Relaxed structures: BaSi on amorphous HfSiO4

The learned potential PET-MAD made the oxide and the electrode by melting and quenching. DFT then relaxed the atoms toward forces of 0.1 eV/Å.

A periodic stack of oxide and electrode (Ba16Hf19O76Si34), relaxed in r2SCAN:
145
Lattice="10.5 0 0 0 10.5 0 0 0 25.8956" pbc="T T T"
Hf 3.588 7.982 0.256
O 6.571 2.404 0.495
O 7.228 7.15 0.486
O 0.598 0.9 0.691
Si 9.621 1.643 0.711
O 1.61 8.898 0.812
O 5.37 9.052 1.051
O 0.131 6.441 1.282
Hf 9.983 8.298 1.325
O 5.857 4.929 1.478
Si 6.723 8.271 1.544
Hf 5.523 0.93 1.574
O 3.745 6.545 1.555
O 3.464 0.631 1.665
O 8.103 9.143 1.714
O 3.379 3.88 1.911
O 8.806 4.644 2.119
Si 4.35 5.164 2.115
O 8.889 1.83 2.152
Hf 7.136 3.537 2.26
Hf 1.763 10.327 2.349
Si 9.925 5.685 2.519
O 10.327 9.742 2.743
O 6.554 7.603 3.047
O 6.607 0.26 3.124
Hf 3.583 2.276 3.055
O 5.595 2.565 3.05
O 9.157 7.068 3.13
Hf 8.539 0.103 3.402
O 2.539 8.826 3.41
O 0.52 5.269 3.622
O 4.503 5.296 3.733
O 1.772 1.097 3.983
Si 7.86 7.588 4.013
O 7.197 4.083 4.407
O 8.28 8.987 4.667
Si 2.62 8.37 4.948
O 8.951 1.152 5.079
O 3.897 1.64 5.116
Si 4.164 5.808 5.212
O 3.908 7.414 5.247
O 7.683 6.593 5.272
Si 2.529 0.844 5.434
O 1.284 7.54 5.445
Hf 0.952 5.537 5.493
Si 7.017 5.142 5.579
O 10.135 3.868 5.786
O 2.824 5.066 5.768
O 2.741 9.763 5.806
Ba 6.272 1.776 5.955
O 5.476 5.382 6.087
Hf 10.162 1.842 6.443
O 1.573 1.386 6.628
O 7.789 4.654 6.953
Ba 9.7 8.531 7.082
Si 9.404 4.461 7.16
O 10.221 5.868 7.213
O 9.628 3.155 8.085
Si 5.321 1.934 9.397
Ba 2.168 0.494 9.496
Ba 8.581 1.384 9.94
Ba 6.916 6.792 9.953
Si 4.021 8.348 10.034
Si 5.494 10.212 10.232
Si 9.954 8.662 10.297
Ba 3.426 4.977 10.443
Si 1.774 7.957 10.794
Si 0.532 9.424 12.281
Si 0.349 1.412 12.51
Ba 5.727 2.792 12.679
Si 5.483 6.235 12.777
Ba 7.849 8.846 13.021
Si 7.693 5.501 13.207
Ba 0.362 5.645 13.162
Si 2.339 2.532 13.331
Ba 3.742 9.181 13.265
Si 8.872 1.538 14.167
Si 8.062 3.808 14.869
Ba 0.836 0.08 15.428
Si 1.745 3.492 15.423
Si 3.579 1.894 15.455
Ba 5.212 5.521 15.88
Si 9.948 2.841 15.96
Ba 6.714 1.254 16.772
O 7.055 6.907 17.335
Ba 8.567 4.864 18.276
Ba 2.632 2.876 18.629
Si 6.811 7.774 18.637
O 6.94 9.426 18.66
Ba 2.779 8.68 18.799
O 5.306 7.413 19.24
O 6.179 1.878 19.589
O 8.043 7.27 19.691
O 6.143 4.541 19.983
O 2.488 6.425 19.99
O 10.363 8.766 20.031
O 4.432 10.459 20.023
Hf 4.568 5.758 20.115
O 10.291 6.172 20.334
Hf 6.482 10.418 20.349
O 8.285 3.172 20.468
Si 9.419 7.547 20.481
Si 6.624 3.106 20.579
O 1.357 4.136 20.85
Si 1.317 5.754 20.888
O 2.071 10.074 20.876
Si 3.406 0.435 21.177
O 3.012 2.004 21.239
O 0.222 1.467 21.418
O 6.627 8.902 21.646
Hf 0.186 9.949 21.67
Hf 8.776 1.881 21.896
O 4.171 5.612 22.013
O 9.111 7.946 22.095
O 6.301 2.904 22.177
Hf 1.501 2.818 22.406
O 1.397 6.242 22.429
O 4.192 0.057 22.563
Si 7.559 8.245 22.763
O 9.964 3.236 23.2
O 1.108 8.905 23.197
O 7.132 6.82 23.355
O 9.967 0.267 23.644
O 7.697 1.403 23.68
O 2.119 1.122 23.801
O 2.365 3.922 23.766
Hf 3.488 5.503 23.796
Si 3.641 0.501 24.017
Hf 0.521 7.066 24.036
O 7.736 9.263 24.026
Si 8.492 0.145 24.322
Hf 6.182 2.736 24.3
Si 9.387 4.003 24.531
O 5.126 4.448 24.505
O 7.738 4.187 24.571
O 9.932 5.503 24.571
O 4.746 1.381 24.769
O 2.253 6.843 24.923
O 4.772 6.971 24.875
O 3.225 9.711 24.92
Hf 1.106 10.052 24.911
Hf 6.522 5.949 24.999
O 10.102 8.531 25.241
O 9.745 3.031 25.793
O 8.686 0.51 25.869

A periodic stack of oxide and electrode (Ba16Hf19O76Si34), relaxed in r2SCAN:
145
Lattice="10.5 0 0 0 10.5 0 0 0 25.2267" pbc="T T T"
O 8.691 0.634 0.313
O 4.889 0.464 0.448
O 3.267 2.418 0.548
Si 2.642 3.98 0.505
O 2.164 7.431 0.74
O 7.389 8.647 1.011
Hf 8.665 7.18 1.23
Hf 1.123 9.049 1.153
Hf 5.58 9.155 1.237
O 9.593 2.872 1.341
Si 9.452 1.288 1.599
O 9.393 5.267 1.58
O 0.347 0.525 1.937
Hf 4.782 1.934 1.904
O 5.74 3.649 1.996
O 2.815 4.311 2.099
O 6.992 6.216 2.192
O 6.166 0.406 2.523
O 9.961 8.376 2.511
O 4.718 8.275 2.806
Si 6.473 4.837 2.857
O 8.571 1.339 3.007
O 2.37 9.534 2.996
Hf 9.645 4.089 3.207
O 3.607 1.527 3.398
Si 1.897 4.254 3.411
O 0.739 5.344 3.447
O 0.986 2.838 3.483
O 7.682 4.112 3.649
Si 7.323 0.496 3.667
Hf 1.578 0.848 3.813
Si 3.555 8.731 3.835
Si 9.588 8.914 4.02
O 8.023 9.536 3.973
O 5.394 5.297 4.058
O 2.897 7.465 4.63
O 0.13 10.027 4.582
O 2.898 4.283 4.663
O 9.347 7.552 4.863
O 4.32 9.672 4.92
O 6.589 1.106 4.961
Si 4.405 4.631 5.157
Ba 6.545 7.63 5.218
O 9.629 4.395 5.323
Hf 4.452 1.129 5.503
O 2.318 1.173 5.62
O 4.926 3.229 5.742
Hf 9.976 6.15 6.163
Si 2.847 6.932 6.199
O 4.111 5.814 6.268
Ba 7.682 3.129 6.494
O 1.474 6.113 6.539
O 3.076 8.134 7.198
O 4.517 0.958 7.422
Ba 2.354 3.446 7.48
Ba 1.23 9.977 7.591
Si 7.983 6.043 7.936
Si 8.772 8.334 7.96
Ba 5 8.807 8.745
Si 4.609 1.719 9.083
Si 0.413 2.556 9.817
Si 7.817 7.4 9.94
Ba 0.399 6.359 9.984
Si 2.542 1.207 10.272
Ba 6.682 4.333 10.551
Si 2.113 9.201 10.983
Ba 9.381 10.328 11.166
Si 3.615 7.358 11.411
Si 9.721 3.063 11.857
Ba 5.141 0.175 11.963
Ba 2.454 3.788 12.469
Si 1.967 0.457 12.676
Si 9.733 5.159 12.92
Si 7.723 2.211 12.963
Ba 6.469 7.428 13.109
Si 7.945 4.327 14.159
Si 7.584 0.126 14.275
Ba 2.51 8.262 14.37
Si 3.312 0.943 14.538
Ba 10.284 1.939 15.091
Si 5.324 10.038 15.111
Ba 5.747 2.695 15.762
Ba 8.957 6.833 16.171
O 8.297 9.162 17.48
O 0.3 8.316 17.76
O 10.299 0.525 17.928
Si 9.704 9.493 18.134
O 10.079 3.114 18.422
Ba 5.947 9.462 18.393
O 9.719 5.817 18.641
O 1.949 1.883 18.831
O 4.715 2.351 18.809
Si 0.316 1.731 18.931
O 7.583 4.104 18.856
Si 9.178 4.338 19.11
Si 3.413 1.66 19.547
Hf 0.381 7.332 19.597
Hf 5.782 3.864 19.734
O 3.654 0.06 19.8
O 9.631 9.109 19.75
O 4.539 5.344 19.865
O 2.309 7.883 20.05
O 10.342 1.339 20.415
O 1.257 5.614 20.638
O 9.459 4.269 20.713
O 3.436 2.397 20.989
Hf 3.242 6.226 21.075
O 7.336 7.295 21.097
O 6.889 10.306 21.066
O 4.765 7.902 21.152
Hf 3.129 9.305 21.313
Si 0.3 4.61 21.544
O 10.268 7.622 21.51
Hf 8.548 8.844 21.542
O 6.272 3.714 21.583
O 1.167 3.257 21.706
Si 6.059 7.454 22.075
O 1.651 10.274 22.081
Hf 0.408 1.322 22.286
Si 2.951 3.084 22.391
O 3.184 4.699 22.366
Si 6.19 10.315 22.515
O 2.751 7.517 22.733
O 4.541 10.406 22.675
O 9.319 10.45 22.875
O 10.332 5.175 22.99
O 5.537 6.202 22.97
O 6.567 8.761 22.995
O 2.077 2.02 23.368
O 4.366 2.705 23.352
Hf 5.792 4.186 23.416
O 6.961 0.851 23.545
Hf 10.095 7.255 23.513
O 9.511 2.277 23.675
Si 8.549 0.96 23.948
Hf 3.461 0.836 24.299
O 7.449 3.912 24.397
O 8.784 6.262 24.64
Hf 3.372 6.893 24.556
Hf 9.486 4.264 24.91
O 3.777 4.939 24.999
O 4.728 8.149 25.025
O 2.123 10.161 25.07
O 1.148 4.147 25.187
O 10.159 8.363 25.195

A periodic stack of oxide and electrode (Ba16Hf19O76Si34), relaxed in r2SCAN:
145
Lattice="10.5 0 0 0 10.5 0 0 0 25.8774" pbc="T T T"
O 5.497 9.346 0.091
Hf 1.353 1.631 0.198
O 6.129 2.597 0.316
O 9.914 1.581 0.422
O 3.286 5.248 0.355
Hf 9.97 6.241 0.743
O 1.591 10.279 0.801
O 0.813 7.681 0.925
O 3.309 8.42 1.245
O 5.47 6.952 1.284
Si 4.901 8.46 1.383
O 7.747 9.697 1.352
Si 1.737 8.855 1.488
O 8.55 7.029 1.729
O 1.956 2.542 1.885
O 7.958 2.635 1.901
Hf 4.328 5.471 1.91
Si 6.279 2.986 2.051
O 4.545 3.374 2.08
O 0.156 5.008 2.147
O 6.499 4.627 2.547
O 3.963 0.856 2.566
Si 3.333 2.318 2.623
O 5.487 8.979 2.797
Hf 7.719 8.363 2.948
O 1.425 8.97 3.085
O 6.207 1.9 3.273
O 3.193 6.13 3.378
O 10.126 0.434 3.607
Hf 8.346 1.317 3.589
Si 10.432 4.923 3.713
Hf 5.261 0.198 3.972
Si 7.21 5.22 3.957
Si 0.189 9.482 4.015
O 7.318 10.179 4.046
O 8.843 4.966 4.11
O 6.968 6.804 4.081
O 9.424 8.459 4.05
O 3.18 2.834 4.171
O 0.687 6.224 4.45
O 0.629 3.653 4.486
Si 2.305 6.311 4.711
O 3.565 10.133 5.007
Si 2.085 3.423 5.2
O 6.437 4.461 5.164
O 8.24 2.199 5.271
O 0.907 9.454 5.498
O 2.603 4.955 5.622
O 2.776 7.6 5.595
O 5.615 1.103 5.821
Si 2.492 9.235 5.847
Hf 6.773 2.924 6.426
O 2.128 2.473 6.498
Ba 9.247 6.832 6.451
Hf 3.855 1.281 6.787
O 4.86 2.992 7.315
Ba 4.646 5.67 7.264
O 2.814 9.881 7.294
Si 7.757 4.369 8.555
Ba 0.776 3.578 8.775
Si 0.8 6.785 8.999
Ba 9.012 9.601 9.556
Si 9.112 6.004 9.699
Ba 2.951 9.326 9.767
Ba 5.261 2.55 10.032
Si 2.851 5.931 10.158
Ba 6.211 6.835 10.982
Si 2.873 4.178 11.796
Si 6.973 0.336 12.033
Ba 8.949 3.124 12.35
Ba 0.128 6.749 12.454
Si 4.898 9.881 12.573
Si 9.251 10.149 12.703
Ba 1.884 1.064 12.987
Si 7.173 5.454 13.74
Si 1.754 4.218 13.865
Ba 3.841 6.712 13.897
Ba 5.175 2.61 14.189
Si 9.741 0.8 14.732
Ba 7.213 8.988 14.899
Si 8.83 5.99 15.488
Si 7.769 3.941 15.652
Si 6.341 5.806 15.911
Si 8.033 1.66 16.081
Ba 0.458 3.562 16.655
Ba 5.08 5.925 18.804
O 1.434 4.976 19.122
O 0.63 7.785 19.144
Ba 7.426 1.761 19.37
O 3.705 10.448 19.667
Si 0.69 6.279 19.784
O 8.958 9.253 19.767
O 6.279 9.579 19.804
O 0.96 10.322 19.752
O 2.193 2.259 19.923
O 7.279 7.069 19.976
O 6.456 4.167 20.077
Si 0.068 8.993 20.12
Si 2.301 0.662 20.216
O 9.701 5.851 20.176
Si 7.56 8.604 20.322
O 4.289 7.915 20.452
Si 4.738 9.471 20.472
Hf 2.006 4.053 21.002
Hf 7.949 5.264 21.01
O 8.891 3.299 21.064
O 3.867 4.854 21.073
O 1.781 6.452 21.061
O 6.015 1.811 21.726
O 0.167 8.503 21.671
O 2.452 0.445 21.814
O 8.493 0.794 21.911
Hf 5.533 3.689 21.883
O 7.473 8.822 21.964
O 4.947 9.864 22.047
O 0.364 1.913 22.115
O 5.99 5.995 22.109
Hf 4.063 6.714 22.135
Si 9.267 2.175 22.162
O 0.569 4.681 22.313
O 2.625 2.929 22.733
Si 1.78 1.517 22.816
Hf 6.752 0.299 22.86
O 8.492 5.998 22.885
Hf 1.144 7.212 22.871
O 2.781 8.312 23.056
O 2.751 5.781 23.372
Hf 7 7.464 23.385
O 8.934 2.746 23.682
Hf 9.837 4.697 23.833
O 5.035 7.508 23.848
O 4.984 3.627 23.984
Hf 4.373 9.416 24.003
O 1.739 0.833 24.236
O 5.109 0.929 24.225
O 0.119 6.447 24.52
Hf 2.802 4.223 24.596
O 7.605 0.455 24.872
Si 4.939 2.34 25.003
O 0.979 3.619 24.957
O 7.819 8.184 25.046
O 3.448 2.436 25.59
Hf 8.386 2.486 25.728
O 8.922 4.498 25.695
Si 7.235 9.563 25.705

A periodic stack of oxide and electrode (Ba16Hf19O76Si34), relaxed in r2SCAN:
145
Lattice="10.5 0 0 0 10.5 0 0 0 25.7012" pbc="T T T"
Hf 4.399 2.408 0.083
O 3.349 0.31 0.177
Si 10.389 2.309 0.234
O 9.37 6.915 0.316
O 0.039 0.692 0.424
O 6.235 2.729 0.673
Si 7.721 3.221 1.021
O 1.573 5.505 1.017
O 6.85 7.953 0.965
O 7.883 4.799 1.119
Hf 0.552 7.231 1.132
O 9.591 9.097 1.477
O 3.245 2.629 1.607
O 0.374 2.989 1.636
O 1.526 9.325 1.588
Si 3.078 10.006 1.585
O 4.147 8.832 1.785
Si 0.138 10.292 1.774
O 3.963 5.309 1.879
Hf 8.11 6.521 2.037
Hf 2.082 3.983 2.31
O 6.594 0.081 2.536
O 8.151 2.426 2.467
O 3.013 0.43 2.904
O 10.037 6.62 2.866
O 10.489 0.629 3.113
Hf 5.634 8.866 3.13
Si 7.071 1.416 3.279
Si 4.038 5.739 3.443
O 7.288 5.467 3.536
O 7.601 8.092 3.546
O 2.356 5.886 3.722
O 5.866 2.319 3.772
Hf 10.143 2.589 3.774
O 4.835 7.069 3.828
O 1.659 2.932 4
O 4.36 4.514 4.434
Hf 0.463 5.591 4.438
Si 3.31 0.218 4.496
O 8.072 1.062 4.56
O 4.619 9.764 4.555
O 9.254 4.407 4.853
Si 7.775 5.178 5.023
Si 8.156 8.227 5.075
O 2.03 10.056 5.24
O 3.603 1.611 5.305
O 9.669 8.719 5.356
O 0.126 1.917 5.616
Hf 5.307 2.968 5.561
O 8.093 6.69 5.729
O 7.155 9.344 5.763
Hf 0.163 10.415 5.936
Si 7.54 0.459 6.044
O 6.78 4.343 5.963
Hf 2.103 2.937 6.061
O 1.293 4.793 6.163
O 6.31 1.391 6.481
Ba 3.59 6.232 6.569
O 8.851 0.437 6.981
O 3.852 3.601 6.95
Ba 10.139 6.944 7.798
Ba 3.033 10.088 8.33
Ba 10.055 2.231 8.62
Ba 4.255 3.831 9.641
Si 2.347 6.878 9.608
Si 0.609 0.056 10.626
Si 0.607 8.214 10.639
Si 4.749 0.898 10.901
Si 2.401 1.53 10.897
Ba 7.965 9.637 11.298
Ba 0.993 5.231 12.244
Ba 3.503 8.604 12.325
Si 0.32 8.267 13.082
Ba 10.125 1.955 13.424
Ba 3.912 2.04 13.906
Si 9.29 9.43 14.437
Si 3.437 5.289 14.527
Si 1.307 10.047 14.472
Ba 7.378 6.059 14.575
Si 1.632 3.912 15.327
Si 4.311 7.31 15.46
Si 3.376 9.651 15.737
Si 9.924 4.216 16.058
Ba 0.882 7.229 16.121
Ba 6.618 9.915 16.325
Si 5.776 7.082 17.314
Si 3.676 8.18 17.629
Ba 1.338 1.458 17.889
Ba 3.336 4.992 18.106
O 10.475 8.303 18.594
Ba 8.43 5.652 18.675
O 8.222 9.784 19.022
O 6.707 1.4 19.084
O 4.568 3.009 19.262
Si 9.69 9.42 19.564
O 0.536 6 19.826
O 0.12 0.134 19.927
Si 5.996 2.643 19.88
O 1.872 3.402 19.938
Si 7.123 0.087 19.961
Si 0.679 7.585 19.961
O 2.698 0.783 20.074
O 7.078 3.844 20.114
O 5.826 9.614 20.057
O 1.897 8.359 20.577
O 9.786 8.247 20.816
Hf 3.385 2.329 20.989
O 3.198 5.402 21.069
Hf 1.262 4.704 21.291
O 7.724 0.474 21.39
O 5.521 2.225 21.414
Si 5.806 8.72 21.427
O 4.655 7.596 21.451
Hf 1.726 10.233 21.483
O 7.267 8.073 21.553
Hf 7.121 4.298 22.108
O 8.544 5.607 22.116
Si 4.194 6.168 22.056
O 10.399 3.566 22.233
O 2.303 3.18 22.546
O 5.465 5.278 22.457
O 0.664 0.99 22.622
O 0.751 6.633 22.637
Hf 8.836 7.481 22.596
O 5.499 9.818 22.596
Si 0.846 2.526 23.046
Hf 6.79 1.033 23.131
O 2.272 8.974 23.163
O 7.436 2.869 23.326
O 3.278 6.491 23.418
Si 1.857 7.425 23.513
O 9.777 8.68 23.898
Hf 3.94 10.104 23.919
O 4.962 1.328 24.099
O 7.366 7.649 24.232
O 7.64 0.05 24.602
O 0.779 2.729 24.664
O 4.86 8.55 24.808
O 3.636 4.01 24.962
O 1.819 7.357 25.144
Si 6.048 7.553 25.235
O 5.4 6.116 25.411
Hf 8.557 9.007 25.354
Hf 3.451 5.79 25.594
O 8.843 2.659 25.696

A periodic stack of oxide and electrode (Ba16Hf19O76Si34), relaxed in r2SCAN:
145
Lattice="10.5 0 0 0 10.5 0 0 0 26.1429" pbc="T T T"
O 10.25 2.522 0.096
O 6.892 4.555 0.164
O 4.381 7.965 0.245
Si 5.775 3.611 0.773
O 9.509 10.164 1.01
O 4.364 4.444 1.052
O 9.342 5.453 1.255
O 7.529 7.213 1.318
Si 1.612 9.396 1.619
Hf 10.069 1.519 1.729
O 2.896 6.244 1.701
Hf 7.792 9.114 1.708
Si 4.576 8.613 1.777
Hf 0.722 5.875 1.886
O 5.879 9.582 1.861
O 3.176 9.374 2.012
O 0.802 8.103 2.209
O 1.181 0.362 2.304
O 6.181 3.109 2.26
O 1.884 4.003 2.252
Si 3.278 4.769 2.267
O 8.194 1.442 2.413
Hf 8.337 6.127 2.991
O 4.772 7.548 2.962
Si 7.435 2.644 3.179
O 8.649 8.298 3.404
O 8.389 3.932 3.546
O 0.107 2.334 3.568
O 3.998 4.751 3.755
O 1.317 6.105 4.037
O 3.533 1.206 4.104
Hf 0.035 7.663 4.181
Hf 1.575 1.156 4.293
Hf 0.114 4.406 4.283
O 6.66 6.059 4.484
O 1.407 9.505 4.48
O 6.799 2.06 4.573
Hf 4.893 6.729 4.703
O 9.359 5.992 4.981
O 1.986 3.476 5.104
Hf 5.022 1.452 5.258
Si 3.398 4.232 5.271
O 4.514 3.202 5.905
O 4.957 8.255 5.965
O 3.673 5.62 6.065
Si 1.272 9.525 6.122
Ba 7.546 4.338 6.171
O 1.066 0.659 6.266
O 0.054 8.483 6.319
O 4.77 0.254 6.805
O 2.625 9.094 6.903
Si 4.261 9.201 7.096
Ba 8.527 8.01 7.904
O 4.65 8.793 8.584
Ba 10.489 1.671 8.687
Ba 4.251 6.212 8.812
Ba 5.313 0.89 9.607
Si 8.516 10.005 10.373
Si 2.392 1.931 11.044
Si 8.736 7.569 11.044
Si 3.92 3.708 11.385
Ba 0.546 4.957 11.553
Ba 1.074 9.299 11.563
Si 8.78 1.358 11.889
Ba 7.094 4.571 12.164
Si 0.548 1.805 12.615
Ba 6.485 9.213 12.839
Si 9.021 7.346 13.432
Si 7.322 1.743 13.852
Si 0.809 7.239 14.062
Ba 3.53 1.251 14.344
Si 0.457 3.217 14.464
Ba 3.219 5.406 14.485
Si 9.759 5.348 14.632
Si 2.166 8.789 15.144
Si 4.477 8.241 15.244
Si 8.559 3.192 15.262
Ba 9.774 10.373 15.444
Si 5.773 9.877 16.256
Ba 7.148 6.725 16.455
Ba 0.345 3.871 17.558
Ba 6.901 1.894 17.919
Ba 3.239 9.118 18.256
O 10.187 9.206 18.558
O 5.432 5.837 18.884
O 8.154 7.19 18.937
Hf 3.781 4.786 19.166
O 1.899 1.02 19.37
Si 9.416 8.075 19.465
Hf 10.49 0.423 19.629
O 3.838 2.856 19.571
O 9.414 2.12 19.888
O 7.777 4.223 19.945
O 2.181 5.585 19.965
O 0.09 7.088 19.987
Si 3.115 1.596 20.32
Hf 6.88 5.975 20.288
O 10.364 4.488 20.415
O 4.214 0.397 20.532
Si 9.078 3.519 20.641
O 8.882 9.15 20.638
Si 0.772 5.831 20.751
O 6.315 8.975 21.236
O 0.599 10.397 21.435
O 8.006 6.955 21.647
O 5.513 5.735 21.732
Si 7.798 8.54 21.714
O 6.885 1.368 21.831
O 2.572 1.971 21.793
Hf 5.418 0.064 22.104
O 8.698 3.285 22.2
O 0.878 6.078 22.315
O 3.543 4.207 22.447
Si 7.32 2.551 22.875
Si 4.994 4.798 22.944
Si 2.54 3.057 23.009
Si 0.94 10.08 22.965
O 6.159 3.65 23.059
O 0.991 3.382 23.245
O 7.947 9.146 23.236
O 2.546 10.02 23.255
O 0.343 8.642 23.523
O 4.976 1.196 23.634
O 0.07 0.546 24.012
O 5.38 9.152 23.956
O 8.055 2.139 24.243
Hf 0.636 6.583 24.22
Hf 9.896 2.99 24.369
O 4.662 5.385 24.414
Si 6.88 8.646 24.436
O 3.083 2.636 24.492
O 9.525 4.986 24.532
O 2.595 7.403 24.463
O 6.972 7.076 24.635
Hf 3.425 9.248 24.86
Si 4.294 1.682 25.004
Hf 9.834 9.494 25.228
O 9.728 7.491 25.433
O 7.668 9.401 25.669
O 3.731 0.426 25.829
O 1.506 5.553 25.753
Hf 8.195 5.96 25.789
Hf 3.446 6.135 25.789
O 5.375 2.427 25.933
O 1.412 9.398 26.121

A periodic stack of oxide and electrode (Ba16Hf19O76Si34), relaxed in r2SCAN:
145
Lattice="10.5 0 0 0 10.5 0 0 0 25.7217" pbc="T T T"
O 4.843 3.687 0.265
Si 3.252 4.034 0.35
O 2.866 8.241 0.317
Si 2.522 9.831 0.27
Si 6.05 6.56 0.416
Si 6.444 3.619 0.507
O 6.911 5.172 0.454
O 2.786 5.594 0.56
O 6.995 7.777 0.829
Si 10.042 10.418 0.775
O 6.37 0.168 0.95
O 3.679 0.152 1.032
O 10.291 6.015 1.055
O 1.169 10.286 1.165
Si 3.261 6.983 1.308
O 9.216 9.151 1.292
O 4.844 6.664 1.503
O 2.808 3.265 1.716
O 7.083 2.987 1.836
Si 5.002 0.264 1.933
O 9.691 1.085 1.857
Hf 7.433 9.135 2.15
O 0.081 3.202 2.52
O 2.61 7.34 2.721
O 5.293 9.359 2.748
Hf 10.495 5.163 2.808
O 4.819 1.417 2.997
Hf 8.579 2.501 2.99
Hf 0.93 1.235 3.093
Si 2.945 3.72 3.26
O 7.71 0.394 3.462
O 1.962 4.965 3.55
O 8.814 4.433 3.788
O 4.386 3.927 3.949
O 7.292 8.129 3.924
O 2.375 2.376 4.035
O 1.324 10.159 4.134
O 0.188 6.572 4.313
O 4.694 6.74 4.526
O 10.025 1.613 4.562
Hf 2.508 6.814 4.684
Hf 5.151 8.656 4.66
O 7.398 2.483 4.795
Si 7.223 0.847 4.943
Hf 4.289 1.853 4.984
O 5.727 0.33 5.299
O 7.2 5.952 5.441
Si 7.531 7.533 5.438
O 3.334 8.698 5.412
Hf 5.186 5 5.715
Hf 8.364 4.226 5.821
Si 10.288 6.899 5.875
O 9.005 7.916 5.982
O 3.09 5.529 6.101
Hf 1.76 9.924 6.061
O 8.249 0.444 6.155
O 2.982 0.939 6.153
Si 9.655 1.332 6.163
O 1.15 7.732 6.228
O 6.376 8.317 6.276
O 4.582 3.173 6.373
O 9.845 5.524 6.603
O 9.448 2.784 6.829
O 0.25 0.449 6.94
Ba 2.082 3.502 7.332
Ba 3.635 7.539 8.04
Ba 7.594 9.534 8.787
Ba 9.1 4.77 10.038
Ba 1.292 0.018 10.157
Si 1.372 6.983 10.298
Si 5.112 8.669 10.703
Si 9.84 8.008 10.918
Si 9.017 1.634 11.283
Ba 4.337 5.294 11.342
Si 2.993 8.199 11.557
Ba 5.785 1.343 12.107
Si 9.129 3.322 12.99
Si 6.998 4.458 13.04
Ba 7.349 7.931 12.954
Si 10.267 9.299 13.054
Si 2.068 9.444 13.312
Si 8.89 0.833 13.564
Ba 0.634 6.25 13.561
Ba 1.746 2.051 13.825
Si 4.896 3.64 14.229
Si 5.975 5.731 14.794
Si 6.985 0.297 14.962
Si 5.092 1.691 15.54
Ba 4.395 8.831 15.504
Ba 8.039 3.282 15.985
Ba 9.345 9.256 16.441
Si 7.026 6.762 16.68
Ba 4.083 4.553 17.415
O 9.154 4.505 18.45
Si 8.038 5.75 18.505
O 9.771 10.395 18.836
O 1.674 3.101 19.084
O 8.877 7.017 19.319
Ba 1.702 9.957 19.558
O 6.838 5.392 19.651
Hf 10.389 3.8 19.849
Ba 6.352 8.351 19.861
O 4.013 3.975 20.059
Si 9.238 0.555 20.192
O 9.39 2.189 20.21
O 7.638 0.187 20.439
Si 2.706 3.077 20.386
O 6.154 2.379 20.69
Si 9.638 6.888 20.781
O 3.074 1.589 20.922
O 0.624 7.553 20.915
Hf 5.906 4.296 21.019
O 9.83 5.303 21.066
Si 6.535 0.992 21.373
O 1.619 3.793 21.433
O 10.122 10.489 21.438
O 5.267 0.012 21.563
O 8.645 7.772 21.761
O 2.084 9.647 22.129
O 7.474 4.212 22.291
O 6.284 7.3 22.421
O 4.843 5.122 22.514
Hf 1.681 7.609 22.648
Hf 3.432 0.509 22.701
O 7.338 1.353 22.805
O 3.66 7.463 22.812
O 10.159 2.204 23.047
Si 4.968 6.594 23.133
Si 7.705 7.805 23.111
Hf 0.432 0.278 23.249
Hf 1.116 3.647 23.388
Hf 8.398 3.142 23.514
O 1.214 5.79 23.504
O 7.372 9.244 23.782
O 0.399 8.203 24.022
O 4.868 0.641 24.151
O 8.361 6.805 24.182
O 9.814 4.361 24.335
O 2.252 10.363 24.507
Hf 6.673 0.438 24.556
O 5.31 6.649 24.71
O 2.446 3.454 24.827
Hf 10.175 6.363 24.819
O 9.772 0.367 24.99
O 7.103 2.646 25.048
